Relaxed structures: P63/mmc Mg(0001) on Fm-3m BaTe(100)

15 cells of Mg(0001) on 5 of BaTe(100), with [25-70] along [01-3]; the film is strained by −0.1% and −3.8% in the plane and +1.0% along its normal. The learned potential PET-MAD placed the film on the substrate, for up to three pairs of terminations. DFT then relaxed up to 6 Å on each side of the interface, with the rest of the substrate held and the rest of the film rigid, and the same atoms of each slab alone.

The interface (Ba30Mg75Te30), relaxed in r2SCAN+rVV10:
135
Lattice="4.9642 9.9285 0 -9.9285 4.9642 0 0 0 44.8" pbc="T T F"
Te -9.924 4.969 6.711
Te -4.959 4.969 6.711
Te 0.005 4.969 6.711
Te -4.959 9.933 6.711
Te 0.005 9.933 6.711
Ba -2.476 2.485 6.79
Ba -7.44 7.449 6.79
Ba -2.476 7.449 6.79
Ba 2.488 7.449 6.79
Ba -2.476 12.414 6.79
Te -2.478 2.489 10.212
Ba -9.922 4.97 10.191
Ba -4.958 4.97 10.191
Ba 0.006 4.97 10.191
Te -7.443 7.453 10.212
Te -2.478 7.453 10.212
Te 2.486 7.453 10.212
Ba -4.958 9.934 10.191
Ba 0.007 9.934 10.191
Te -2.478 12.417 10.212
Te 0 0 13.713
Ba -2.482 2.482 13.713
Te -4.964 4.964 13.713
Te 0 4.964 13.713
Ba -7.446 7.446 13.713
Ba -2.482 7.446 13.713
Ba 2.482 7.446 13.713
Te -4.964 9.928 13.713
Te 0 9.928 13.713
Ba -2.482 12.411 13.713
Ba 0 0 17.224
Te -2.482 2.482 17.224
Ba -4.964 4.964 17.224
Ba 0 4.964 17.224
Te -7.446 7.446 17.224
Te -2.482 7.446 17.224
Te 2.482 7.446 17.224
Ba -4.964 9.928 17.224
Ba 0 9.928 17.224
Te -2.482 12.411 17.224
Ba -2.487 2.475 20.718
Te -4.968 4.958 20.701
Te -0.006 4.956 20.747
Ba -7.465 7.428 20.69
Ba -2.476 7.447 20.692
Ba 2.475 7.436 20.726
Te -4.977 9.914 20.701
Te 0.003 9.921 20.734
Te 4.949 9.916 20.734
Ba -2.49 12.398 20.732
Ba -4.972 4.973 24.139
Te -7.478 7.387 24.148
Ba -4.989 9.879 24.143
Te -2.514 2.497 24.221
Ba -0.012 4.949 24.243
Te 2.493 7.405 24.245
Te -2.475 7.471 24.152
Ba -0.001 9.945 24.225
Te -2.501 12.383 24.24
Ba -4.98 14.846 24.223
Mg -7.38 6.687 27.076
Mg -2.442 8.199 27.076
Mg -3.379 2.921 27.204
Mg -6.429 11.959 27.238
Mg -3.404 11.275 27.436
Mg -6.383 3.627 27.544
Mg -0.412 2.308 27.713
Mg 0.513 7.594 27.699
Mg 2.541 9.927 27.697
Mg 1.561 4.659 27.79
Mg -1.449 5.264 27.793
Mg -4.444 5.939 27.791
Mg -5.383 8.964 27.801
Mg -0.462 10.547 27.846
Mg -4.403 14.264 27.836
Mg 2.343 8.163 30.231
Mg 1.357 2.867 30.275
Mg -1.648 3.539 30.315
Mg -4.6 4.197 30.304
Mg -7.565 4.906 30.271
Mg -2.641 6.577 30.284
Mg -3.587 9.523 30.258
Mg -6.598 10.197 30.338
Mg 1.338 11.18 30.305
Mg -1.666 11.864 30.301
Mg -4.621 12.466 30.294
Mg -0.655 0.569 30.385
Mg 0.331 5.858 30.38
Mg -5.62 7.209 30.358
Mg -0.637 8.842 30.368
Mg -0.381 2.322 32.931
Mg -3.36 2.984 32.931
Mg -6.338 3.646 32.931
Mg 1.605 4.639 32.931
Mg -1.374 5.301 32.931
Mg -4.352 5.963 32.931
Mg -7.331 6.625 32.931
Mg 0.612 7.617 32.931
Mg -2.367 8.279 32.931
Mg -5.345 8.941 32.931
Mg 2.598 9.934 32.931
Mg -0.381 10.596 32.931
Mg -3.36 11.258 32.931
Mg -6.338 11.92 32.931
Mg -4.352 14.236 32.931
Mg -0.657 0.574 35.548
Mg 1.329 2.891 35.548
Mg -1.65 3.553 35.548
Mg -4.629 4.215 35.548
Mg -7.607 4.877 35.548
Mg 0.336 5.869 35.548
Mg -2.643 6.531 35.548
Mg -5.622 7.193 35.548
Mg 2.321 8.186 35.548
Mg -0.657 8.848 35.548
Mg -3.636 9.51 35.548
Mg -6.614 10.172 35.548
Mg 1.329 11.165 35.548
Mg -1.65 11.826 35.548
Mg -4.629 12.488 35.548
Mg -0.382 2.322 38.188
Mg -3.36 2.984 38.188
Mg -6.339 3.646 38.188
Mg 1.604 4.639 38.188
Mg -1.375 5.301 38.188
Mg -4.353 5.963 38.188
Mg -7.332 6.625 38.188
Mg 0.611 7.617 38.188
Mg -2.368 8.279 38.188
Mg -5.346 8.941 38.188
Mg 2.597 9.934 38.188
Mg -0.382 10.596 38.188
Mg -3.36 11.258 38.188
Mg -6.339 11.92 38.188
Mg -4.353 14.236 38.188

The strained slab of P63/mmc Mg(0001) alone (Mg75), relaxed in r2SCAN+rVV10:
75
Lattice="4.9642 9.9285 0 -9.9285 4.9642 0 0 0 24" pbc="T T F"
Mg -6.367 3.63 6.748
Mg 1.575 4.622 6.747
Mg -1.403 5.284 6.748
Mg 0.583 7.6 6.75
Mg -2.395 8.263 6.749
Mg 2.568 9.918 6.745
Mg -3.389 11.242 6.748
Mg -0.41 2.305 6.75
Mg -3.388 2.968 6.751
Mg -4.381 5.947 6.753
Mg -7.359 6.608 6.751
Mg -5.375 8.924 6.754
Mg -0.41 10.58 6.754
Mg -6.367 11.903 6.753
Mg -4.382 14.219 6.754
Mg -0.653 0.571 9.39
Mg 1.332 2.888 9.387
Mg -1.646 3.55 9.388
Mg -4.625 4.211 9.389
Mg -7.604 4.872 9.388
Mg 0.34 5.866 9.389
Mg -2.639 6.527 9.387
Mg -5.618 7.189 9.39
Mg 2.325 8.184 9.388
Mg -0.654 8.845 9.388
Mg -3.633 9.506 9.387
Mg -6.611 10.168 9.389
Mg 1.333 11.16 9.387
Mg -1.646 11.822 9.388
Mg -4.625 12.485 9.389
Mg -0.401 2.308 11.999
Mg -3.38 2.97 11.999
Mg -6.358 3.632 11.999
Mg 1.585 4.624 11.999
Mg -1.394 5.286 11.999
Mg -4.372 5.948 11.999
Mg -7.351 6.61 11.999
Mg 0.592 7.603 11.999
Mg -2.387 8.265 11.999
Mg -5.365 8.927 11.999
Mg 2.578 9.92 11.999
Mg -0.401 10.581 11.999
Mg -3.38 11.243 11.999
Mg -6.358 11.905 11.999
Mg -4.372 14.222 11.999
Mg -0.677 0.56 14.615
Mg 1.309 2.876 14.615
Mg -1.67 3.538 14.615
Mg -4.649 4.2 14.615
Mg -7.627 4.862 14.615
Mg 0.316 5.855 14.615
Mg -2.663 6.517 14.615
Mg -5.641 7.179 14.615
Mg 2.301 8.172 14.615
Mg -0.677 8.834 14.615
Mg -3.656 9.495 14.615
Mg -6.634 10.157 14.615
Mg 1.309 11.15 14.615
Mg -1.67 11.812 14.615
Mg -4.649 12.474 14.615
Mg -0.402 2.308 17.255
Mg -3.38 2.97 17.255
Mg -6.359 3.631 17.255
Mg 1.584 4.624 17.255
Mg -1.395 5.286 17.255
Mg -4.373 5.948 17.255
Mg -7.352 6.61 17.255
Mg 0.591 7.603 17.255
Mg -2.387 8.265 17.255
Mg -5.366 8.927 17.255
Mg 2.577 9.919 17.255
Mg -0.402 10.581 17.255
Mg -3.38 11.243 17.255
Mg -6.359 11.905 17.255
Mg -4.373 14.222 17.255
